Relaxed crystal structures

Ti11Ni9Pt4 (C2/c), relaxed in r2SCAN:
{"group": "C2/c", "cell": {"a": 7.412, "b": 12.889, "c": 14.15, "beta": 100.56}, "sites": [["Ti", "4c", 0.25, 0.25, 0], ["Ti", "4e", 0, 0.2475, 0.25], ["Ti", "4e", 0, 0.5836, 0.25], ["Ti", "8f", 0.0917, 0.0394, 0.1593], ["Ti", "8f", 0.1077, 0.2262, 0.6385], ["Ti", "8f", 0.201, 0.417, 0.1494], ["Ti", "8f", 0.2454, 0.0799, 0.4994], ["Ni", "4e", 0, 0.8787, 0.25], ["Ni", "8f", 0.075, 0.0852, 0.9796], ["Ni", "8f", 0.1274, 0.4141, 0.3237], ["Ni", "8f", 0.2234, 0.2835, 0.8241], ["Ni", "8f", 0.2249, 0.1128, 0.325], ["Pt", "8f", 0.0612, 0.4162, 0.938], ["Pt", "8f", 0.0644, 0.2515, 0.4372]]}

TiNiSi (Pnma), relaxed in r2SCAN:
{"group": "Pnma", "cell": {"a": 6.127, "b": 3.642, "c": 6.966}, "sites": [["Ti", "4c", 0.0218, 0.25, 0.6814], ["Ni", "4c", 0.14, 0.25, 0.0604], ["Si", "4c", 0.7667, 0.25, 0.1213]]}

Ti4Ni4Si7 (I4/mmm), relaxed in r2SCAN:
{"group": "I4/mmm", "cell": {"a": 12.498, "c": 4.915}, "sites": [["Ti", "8h", 0.1346, 0.1346, 0], ["Ti", "8j", 0.3096, 0.5, 0], ["Ni", "16k", 0.1486, 0.6486, 0.25], ["Si", "4e", 0, 0, 0.2491], ["Si", "8i", 0.2899, 0, 0], ["Si", "8h", 0.2948, 0.2948, 0], ["Si", "8j", 0.0934, 0.5, 0]]}

Ti3Ni5B2 (P4/mbm), relaxed in r2SCAN:
{"group": "P4/mbm", "cell": {"a": 8.378, "c": 3.14}, "sites": [["Ti", "2a", 0, 0, 0], ["Ti", "4g", 0.1738, 0.6738, 0], ["Ni", "2c", 0, 0.5, 0.5], ["Ni", "8j", 0.2191, -0.068, 0.5], ["B", "4g", 0.6222, 0.1222, 0]]}

Ti2NiB2 (Cmmm), relaxed in r2SCAN:
{"group": "Cmmm", "cell": {"a": 2.996, "b": 10.692, "c": 3.264}, "sites": [["Ni", "2a", 0, 0, 0], ["Ti", "4j", 0, 0.3631, 0.5], ["B", "4i", 0, 0.2057, 0]]}

Ti2NiB3 (Cmcm), relaxed in r2SCAN:
{"group": "Cmcm", "cell": {"a": 3.197, "b": 23.537, "c": 3.014}, "sites": [["Ti", "4c", 0, 0.056, 0.25], ["Ti", "4c", 0, 0.8331, 0.25], ["Ni", "4c", 0, 0.7228, 0.25], ["B", "4c", 0, 0.4814, 0.25], ["B", "4c", 0, 0.407, 0.25], ["B", "4c", 0, 0.6309, 0.25]]}

Ti3Ni2B6 (Cmmm), relaxed in r2SCAN:
{"group": "Cmmm", "cell": {"a": 3.016, "b": 20.653, "c": 3.209}, "sites": [["Ti", "2a", 0, 0, 0], ["Ti", "4i", 0, 0.3788, 0], ["Ni", "4j", 0, 0.1976, 0.5], ["B", "4j", 0, 0.4575, 0.5], ["B", "4j", 0, 0.0874, 0.5], ["B", "4i", 0, 0.2671, 0]]}

Ti2NiB3 (P-3m1), relaxed in r2SCAN:
{"group": "P-3m1", "cell": {"a": 2.982, "c": 15.282}, "sites": [["Ti", "2c", 0, 0, 0.1066], ["Ti", "2c", 0, 0, 0.3173], ["Ni", "2d", "1/3", "2/3", 0.4415], ["B", "2d", "1/3", "2/3", -0.0004], ["B", "2d", "1/3", "2/3", 0.2124], ["B", "2d", "1/3", "2/3", 0.7863]]}

Ti2NiB3 (Pmmm), relaxed in r2SCAN:
{"group": "Pmmm", "cell": {"a": 3.194, "b": 3.016, "c": 23.541}, "sites": [["Ti", "1a", 0, 0, 0], ["Ti", "2r", 0, 0.5, 0.1114], ["Ti", "2s", 0.5, 0, 0.2774], ["Ti", "2t", 0.5, 0.5, 0.3882], ["Ti", "1d", 0.5, 0, 0.5], ["Ni", "2s", 0.5, 0, 0.1669], ["Ni", "2r", 0, 0.5, 0.2213], ["B", "2t", 0.5, 0.5, 0.0373], ["B", "2s", 0.5, 0, 0.0751], ["B", "2r", 0, 0.5, 0.3133], ["B", "2q", 0, 0, 0.3511], ["B", "2q", 0, 0, 0.4256], ["B", "2r", 0, 0.5, 0.4629]]}
